Relaxed structures: Fm-3m ZrO2(110) on Pnma Sr3GeO(100)

4 cells of ZrO2(110) on 1 of Sr3GeO(100), with [1-10] along [001]; the film is strained by −0.8% and −0.9% in the plane and +0.8% along its normal. The learned potential PET-MAD placed the film on the substrate, for up to three pairs of terminations. DFT then relaxed up to 6 Å on each side of the interface, with the rest of the substrate held and the rest of the film rigid, and the same atoms of each slab alone.

The interface (14 Ge, 102 O, 42 Sr and 44 Zr atoms), relaxed in r2SCAN+rVV10:
202
Lattice="7.1282 0 0 0 10.0686 0 0 0 57.6" pbc="T T F"
Sr 1.279 0.061 6.659
Sr 1.278 4.978 6.657
Sr 3.939 2.519 7.734
O 3.374 0.057 7.955
O 3.373 4.974 7.951
Sr 3.493 7.553 7.987
Ge 0.22 7.553 8.077
Ge 0.11 2.516 8.184
Sr 5.58 5.208 9.408
Sr 5.577 9.895 9.409
Sr 2.047 0.258 10.021
Sr 2.046 4.777 10.019
Ge 3.642 7.553 11.371
O 7.118 0.014 11.509
Sr 6.74 2.518 11.5
O 7.119 5.019 11.508
Sr 0.336 7.552 11.482
Ge 3.582 2.519 11.683
Sr 5.174 5.329 13.105
Sr 5.174 9.774 13.105
Sr 1.61 0.295 13.447
Sr 1.61 4.74 13.447
Ge 7.101 7.551 14.938
Sr 3.969 2.517 15.01
O 3.564 0 15.055
O 3.564 5.034 15.055
Sr 3.159 7.551 15.1
Ge 0.027 2.517 15.172
Sr 5.518 5.329 16.663
Sr 5.518 9.774 16.663
Sr 1.954 0.295 17.005
Sr 1.954 4.74 17.005
Ge 3.591 7.551 18.496
O 0 0 18.613
Sr 6.723 2.517 18.568
O 0 5.034 18.613
Ge 3.537 2.517 18.731
Sr 0.405 7.551 18.658
Sr 5.174 5.329 20.222
Sr 5.174 9.774 20.222
Sr 1.61 0.295 20.564
Sr 1.61 4.74 20.564
Sr 3.969 2.517 22.127
Ge 7.101 7.551 22.055
O 3.564 0 22.172
O 3.564 5.034 22.172
Sr 3.159 7.551 22.217
Ge 0.027 2.517 22.289
Sr 5.518 5.329 23.78
Sr 5.518 9.774 23.78
Sr 1.954 0.295 24.122
Sr 1.954 4.74 24.122
Ge 3.546 7.539 25.577
Ge 3.578 2.496 25.737
Sr 6.89 2.518 25.741
O 0 5.052 25.771
Sr 0.341 7.554 25.761
O 0 10.054 25.779
Sr 4.953 5.101 27.133
Sr 4.964 9.927 27.134
Sr 1.446 0.125 27.938
Sr 1.425 4.989 27.954
O 3.592 4.99 29.005
O 3.621 0.005 29.054
Sr 3.235 7.567 29.294
Sr 3.292 2.53 29.361
Ge 7.086 2.631 29.541
Ge 0.076 7.685 29.59
Sr 5.522 0.175 30.58
Sr 5.473 5.285 30.65
O 3.65 6.773 31.424
O 2.846 1.881 31.761
Zr 0.804 2.694 32.416
O 6.019 3.93 32.625
Zr 0.515 7.79 32.56
O 5.973 8.98 32.591
O 5.901 1.466 32.704
O 6.048 6.487 32.848
Zr 4.223 2.733 32.909
O 2.373 4.06 32.853
Zr 4.284 7.704 32.929
O 2.391 8.743 32.913
O 0.96 1.332 34.026
Zr 6.036 0.233 34.297
O 0.949 6.441 34.276
Zr 6.101 5.12 34.362
O 3.984 1.438 34.466
O 3.995 6.445 34.496
O 0.467 8.955 34.645
Zr 2.396 9.978 34.612
O 0.553 3.855 34.691
O 4.334 3.943 34.657
Zr 2.401 4.991 34.682
O 4.365 9.042 34.691
O 6.065 1.173 36.185
O 6.037 6.185 36.214
O 2.425 8.718 36.312
O 2.339 1.162 36.39
Zr 4.239 2.534 36.39
Zr 0.631 2.568 36.423
O 2.451 3.688 36.367
Zr 0.613 7.574 36.354
Zr 4.248 7.574 36.388
O 5.969 3.638 36.55
O 2.38 6.209 36.451
O 5.982 8.646 36.595
Zr 2.418 0.023 38.186
Zr 5.983 0.023 38.186
O 0.637 1.286 38.186
O 4.201 1.286 38.186
O 0.636 3.794 38.186
O 4.2 3.794 38.186
Zr 2.418 5.057 38.186
Zr 5.983 5.057 38.186
O 0.637 6.32 38.186
O 4.201 6.32 38.186
O 0.636 8.828 38.186
O 4.2 8.828 38.186
O 2.418 1.277 39.997
O 5.982 1.277 39.997
Zr 0.636 2.54 39.996
Zr 4.2 2.54 39.996
O 2.419 3.803 39.996
O 5.983 3.803 39.996
O 2.418 6.311 39.997
O 5.982 6.311 39.997
Zr 0.636 7.574 39.996
Zr 4.2 7.574 39.996
O 2.419 8.837 39.996
O 5.983 8.837 39.996
Zr 2.418 0.023 41.807
Zr 5.983 0.023 41.807
O 0.637 1.286 41.807
O 4.201 1.286 41.807
O 0.636 3.794 41.807
O 4.2 3.794 41.807
Zr 2.418 5.057 41.807
Zr 5.983 5.057 41.807
O 0.637 6.32 41.807
O 4.201 6.32 41.807
O 0.636 8.828 41.807
O 4.2 8.828 41.807
O 2.418 1.277 43.618
O 5.982 1.277 43.618
Zr 0.636 2.54 43.617
Zr 4.2 2.54 43.617
O 2.419 3.803 43.617
O 5.983 3.803 43.617
O 2.418 6.311 43.618
O 5.982 6.311 43.618
Zr 0.636 7.574 43.617
Zr 4.2 7.574 43.617
O 2.419 8.837 43.617
O 5.983 8.837 43.617
Zr 2.418 0.023 45.428
Zr 5.983 0.023 45.428
O 0.637 1.286 45.428
O 4.201 1.286 45.428
O 0.636 3.794 45.428
O 4.2 3.794 45.428
Zr 2.418 5.057 45.428
Zr 5.983 5.057 45.428
O 0.637 6.32 45.428
O 4.201 6.32 45.428
O 0.636 8.828 45.428
O 4.2 8.828 45.428
O 2.419 1.281 47.228
O 5.983 1.281 47.228
Zr 0.636 2.539 47.157
Zr 4.2 2.539 47.157
O 2.419 3.802 47.229
O 5.983 3.802 47.229
O 2.419 6.316 47.228
O 5.983 6.316 47.228
Zr 0.636 7.573 47.157
Zr 4.2 7.573 47.157
O 2.419 8.836 47.229
O 5.983 8.836 47.229
O 0.638 1.275 49.033
O 4.202 1.275 49.033
O 0.637 3.798 49.034
O 4.201 3.798 49.034
O 0.638 6.309 49.033
O 4.202 6.309 49.033
O 0.637 8.832 49.034
O 4.201 8.832 49.034
Zr 2.42 0.021 49.212
Zr 5.984 0.021 49.212
Zr 2.42 5.055 49.212
Zr 5.984 5.055 49.212
Zr 0.637 2.538 50.623
Zr 4.201 2.538 50.623
Zr 0.637 7.572 50.623
Zr 4.201 7.572 50.623
O 2.418 1.322 50.887
O 5.982 1.322 50.887
O 2.418 3.761 50.886
O 5.983 3.761 50.886
O 2.418 6.356 50.887
O 5.982 6.356 50.887
O 2.418 8.795 50.886
O 5.983 8.795 50.886

The strained slab of Fm-3m ZrO2(110) alone (88 O and 44 Zr atoms), relaxed in r2SCAN+rVV10:
132
Lattice="7.1282 0 0 0 10.0686 0 0 0 32" pbc="T T F"
O 2.413 1.191 6.892
O 5.976 1.191 6.891
O 2.412 3.626 6.933
O 5.977 3.626 6.933
O 2.414 6.225 6.891
O 5.976 6.225 6.892
O 2.412 8.661 6.933
O 5.978 8.661 6.932
Zr 0.63 2.336 7.183
Zr 4.195 2.335 7.183
Zr 0.631 7.371 7.183
Zr 4.195 7.369 7.183
Zr 2.413 4.88 8.555
Zr 5.977 4.88 8.555
Zr 2.413 9.914 8.555
Zr 5.977 9.914 8.555
O 0.63 1.036 8.768
O 4.195 1.036 8.768
O 0.631 3.563 8.773
O 4.195 3.563 8.772
O 0.631 6.071 8.767
O 4.194 6.071 8.769
O 0.63 8.597 8.773
O 4.195 8.597 8.771
O 2.413 1.507 10.648
O 5.977 1.507 10.649
O 2.413 4.028 10.569
O 5.977 4.028 10.569
O 2.413 6.541 10.649
O 5.977 6.541 10.648
O 2.413 9.062 10.569
O 5.976 9.062 10.569
Zr 0.631 2.563 10.687
Zr 4.195 2.563 10.687
Zr 0.631 7.597 10.687
Zr 4.195 7.597 10.687
Zr 2.413 0.019 12.42
Zr 5.977 0.019 12.42
O 0.631 1.282 12.419
O 4.195 1.282 12.419
O 0.631 3.79 12.42
O 4.195 3.79 12.42
Zr 2.413 5.053 12.42
Zr 5.977 5.053 12.42
O 0.631 6.316 12.419
O 4.195 6.316 12.419
O 0.631 8.825 12.42
O 4.195 8.825 12.42
O 2.413 1.273 14.23
O 5.977 1.273 14.23
Zr 0.631 2.536 14.23
Zr 4.195 2.536 14.23
O 2.413 3.799 14.23
O 5.977 3.799 14.23
O 2.413 6.307 14.23
O 5.977 6.307 14.23
Zr 0.631 7.57 14.23
Zr 4.195 7.57 14.23
O 2.413 8.834 14.23
O 5.977 8.834 14.23
Zr 2.413 0.019 16.041
Zr 5.977 0.019 16.041
O 0.631 1.282 16.04
O 4.195 1.282 16.04
O 0.631 3.79 16.041
O 4.195 3.79 16.041
Zr 2.413 5.053 16.041
Zr 5.977 5.053 16.041
O 0.631 6.316 16.04
O 4.195 6.316 16.04
O 0.631 8.825 16.041
O 4.195 8.825 16.041
O 2.413 1.273 17.852
O 5.977 1.273 17.852
Zr 0.631 2.536 17.851
Zr 4.195 2.536 17.851
O 2.413 3.799 17.851
O 5.977 3.799 17.851
O 2.413 6.307 17.852
O 5.977 6.307 17.852
Zr 0.631 7.57 17.851
Zr 4.195 7.57 17.851
O 2.413 8.834 17.851
O 5.977 8.834 17.851
Zr 2.413 0.019 19.662
Zr 5.977 0.019 19.662
O 0.631 1.282 19.661
O 4.195 1.282 19.661
O 0.631 3.79 19.662
O 4.195 3.79 19.662
Zr 2.413 5.053 19.662
Zr 5.977 5.053 19.662
O 0.631 6.316 19.661
O 4.195 6.316 19.661
O 0.631 8.825 19.662
O 4.195 8.825 19.662
Zr 0.631 2.535 21.391
Zr 4.195 2.535 21.391
Zr 0.631 7.57 21.391
Zr 4.195 7.57 21.391
O 2.413 1.278 21.462
O 5.978 1.278 21.462
O 2.414 3.798 21.462
O 5.978 3.798 21.462
O 2.413 6.312 21.462
O 5.978 6.312 21.462
O 2.414 8.832 21.462
O 5.978 8.832 21.462
O 0.632 1.271 23.267
O 4.196 1.271 23.267
O 0.632 3.794 23.267
O 4.196 3.794 23.267
O 0.632 6.306 23.267
O 4.196 6.306 23.267
O 0.632 8.829 23.267
O 4.196 8.829 23.267
Zr 2.414 0.018 23.446
Zr 5.979 0.018 23.446
Zr 2.414 5.052 23.446
Zr 5.979 5.052 23.446
Zr 0.631 2.534 24.857
Zr 4.196 2.534 24.857
Zr 0.631 7.569 24.857
Zr 4.196 7.569 24.857
O 2.412 1.318 25.12
O 5.976 1.318 25.12
O 2.413 3.757 25.12
O 5.977 3.757 25.12
O 2.412 6.353 25.12
O 5.976 6.353 25.12
O 2.413 8.792 25.12
O 5.977 8.792 25.12

The interface (14 Ge, 102 O, 42 Sr and 44 Zr atoms), relaxed in r2SCAN+rVV10:
202
Lattice="7.1282 0 0 0 10.0686 0 0 0 57.6" pbc="T T F"
Sr 6.179 5.039 6.606
Sr 1.11 0.029 6.663
Sr 3.781 2.507 7.823
O 4.014 5.009 7.839
Sr 3.358 7.479 7.801
O 3.233 10.053 7.912
Ge 0.103 7.492 8.127
Ge 0.01 2.479 8.155
Sr 5.468 9.826 9.422
Sr 1.79 4.812 9.669
Sr 5.325 5.294 9.836
Sr 1.973 0.207 9.999
Ge 3.589 7.576 11.407
Sr 6.764 2.494 11.472
O 0.009 5.019 11.536
Sr 0.384 7.553 11.538
O 7.096 10.065 11.528
Ge 3.527 2.583 11.594
Sr 5.174 5.329 13.116
Sr 5.174 9.774 13.116
Sr 1.61 0.295 13.457
Sr 1.61 4.74 13.457
Ge 7.101 7.551 14.948
Sr 3.969 2.517 15.021
O 3.564 0 15.066
O 3.564 5.034 15.066
Sr 3.159 7.551 15.111
Ge 0.027 2.517 15.183
Sr 5.518 5.329 16.674
Sr 5.518 9.774 16.674
Sr 1.954 0.295 17.016
Sr 1.954 4.74 17.016
Ge 3.591 7.551 18.507
O 0 0 18.624
Sr 6.723 2.517 18.579
O 0 5.034 18.624
Ge 3.537 2.517 18.741
Sr 0.405 7.551 18.669
Sr 5.174 5.329 20.232
Sr 5.174 9.774 20.232
Sr 1.61 0.295 20.574
Sr 1.61 4.74 20.574
Sr 3.969 2.517 22.137
Ge 7.101 7.551 22.065
O 3.564 0 22.182
O 3.564 5.034 22.182
Sr 3.159 7.551 22.227
Ge 0.027 2.517 22.299
Sr 5.518 5.329 23.79
Sr 5.518 9.774 23.79
Sr 1.954 0.295 24.132
Sr 1.954 4.74 24.132
Sr 6.752 2.521 25.628
Ge 3.604 7.442 25.645
O 0.017 0.026 25.735
Ge 3.598 2.491 25.76
O 0.026 5.011 25.752
Sr 0.355 7.568 25.883
Sr 5.051 9.911 27.109
Sr 1.875 4.646 27.385
Sr 5.453 5.187 27.758
Sr 1.496 0.31 28.023
Sr 3.382 7.591 28.971
O 3.692 10.037 29.007
O 3.375 5.092 29.15
Ge 7.079 7.636 29.242
Sr 3.831 2.567 29.368
Ge 0.046 2.644 29.69
Sr 1.442 5.247 30.646
Sr 5.523 10.037 30.624
O 4.157 1.691 31.524
Zr 0.01 2.712 32.72
O 1.692 3.894 32.676
O 1.709 6.402 32.821
O 1.677 8.854 32.819
O 5.194 6.432 32.856
O 5.228 9.012 32.855
O 1.602 1.412 32.982
Zr 3.362 2.599 32.975
O 5.255 3.632 33.025
Zr 7.01 7.667 32.957
Zr 3.452 7.682 33.102
O 6.675 1.377 34.376
Zr 1.618 0.084 34.467
Zr 1.667 5.136 34.536
Zr 5.25 5.068 34.513
O 3.63 1.351 34.582
O 7.006 6.418 34.618
O 0.008 3.898 34.666
O 3.364 3.942 34.74
O 3.466 6.431 34.69
O 3.383 8.92 34.734
O 7.053 8.898 34.707
Zr 5.234 10.019 34.799
O 1.606 1.165 36.317
Zr 7.004 2.549 36.442
O 5.23 3.678 36.424
O 1.654 6.174 36.446
O 5.25 1.159 36.531
Zr 3.436 2.553 36.472
O 5.245 6.187 36.484
Zr 3.411 7.522 36.547
Zr 7.036 7.513 36.521
O 5.225 8.716 36.465
O 1.661 3.659 36.575
O 1.662 8.685 36.566
O 3.444 1.26 38.282
O 7.008 1.26 38.282
O 3.444 3.768 38.283
O 7.008 3.768 38.283
Zr 1.662 5.032 38.282
Zr 5.226 5.032 38.282
O 3.444 6.295 38.282
O 7.008 6.295 38.282
O 3.444 8.803 38.283
O 7.008 8.803 38.283
Zr 1.662 10.066 38.282
Zr 5.226 10.066 38.282
O 1.662 1.251 40.093
O 5.226 1.251 40.093
Zr 3.444 2.514 40.093
Zr 7.008 2.514 40.093
O 1.662 3.778 40.093
O 5.226 3.778 40.093
O 1.662 6.286 40.093
O 5.226 6.286 40.093
Zr 3.444 7.549 40.093
Zr 7.008 7.549 40.093
O 1.662 8.812 40.093
O 5.226 8.812 40.093
O 3.444 1.26 41.903
O 7.008 1.26 41.903
O 3.444 3.768 41.904
O 7.008 3.768 41.904
Zr 1.662 5.032 41.904
Zr 5.226 5.032 41.904
O 3.444 6.295 41.903
O 7.008 6.295 41.903
O 3.444 8.803 41.904
O 7.008 8.803 41.904
Zr 1.662 10.066 41.904
Zr 5.226 10.066 41.904
O 1.662 1.251 43.714
O 5.226 1.251 43.714
Zr 3.444 2.514 43.714
Zr 7.008 2.514 43.714
O 1.662 3.778 43.714
O 5.226 3.778 43.714
O 1.662 6.286 43.714
O 5.226 6.286 43.714
Zr 3.444 7.549 43.714
Zr 7.008 7.549 43.714
O 1.662 8.812 43.714
O 5.226 8.812 43.714
O 3.444 1.26 45.524
O 7.008 1.26 45.524
O 3.444 3.768 45.525
O 7.008 3.768 45.525
Zr 1.662 5.032 45.525
Zr 5.226 5.032 45.525
O 3.444 6.295 45.524
O 7.008 6.295 45.524
O 3.444 8.803 45.525
O 7.008 8.803 45.525
Zr 1.662 10.066 45.525
Zr 5.226 10.066 45.525
O 1.662 1.256 47.325
O 5.227 1.256 47.325
Zr 3.444 2.514 47.254
Zr 7.008 2.514 47.254
O 1.663 3.776 47.325
O 5.227 3.776 47.325
O 1.662 6.29 47.325
O 5.227 6.29 47.325
Zr 3.444 7.548 47.254
Zr 7.008 7.548 47.254
O 1.663 8.81 47.325
O 5.227 8.81 47.325
O 3.445 1.25 49.13
O 7.009 1.25 49.13
O 3.445 3.772 49.13
O 7.009 3.772 49.13
O 3.445 6.284 49.13
O 7.009 6.284 49.13
O 3.445 8.807 49.13
O 7.009 8.807 49.13
Zr 1.663 5.03 49.309
Zr 5.228 5.03 49.309
Zr 1.663 10.064 49.309
Zr 5.228 10.064 49.309
Zr 3.445 2.513 50.719
Zr 7.009 2.513 50.719
Zr 3.445 7.547 50.719
Zr 7.009 7.547 50.719
O 1.661 1.296 50.983
O 5.225 1.296 50.983
O 1.662 3.736 50.983
O 5.226 3.736 50.983
O 1.661 6.331 50.983
O 5.225 6.331 50.983
O 1.662 8.77 50.983
O 5.226 8.77 50.983
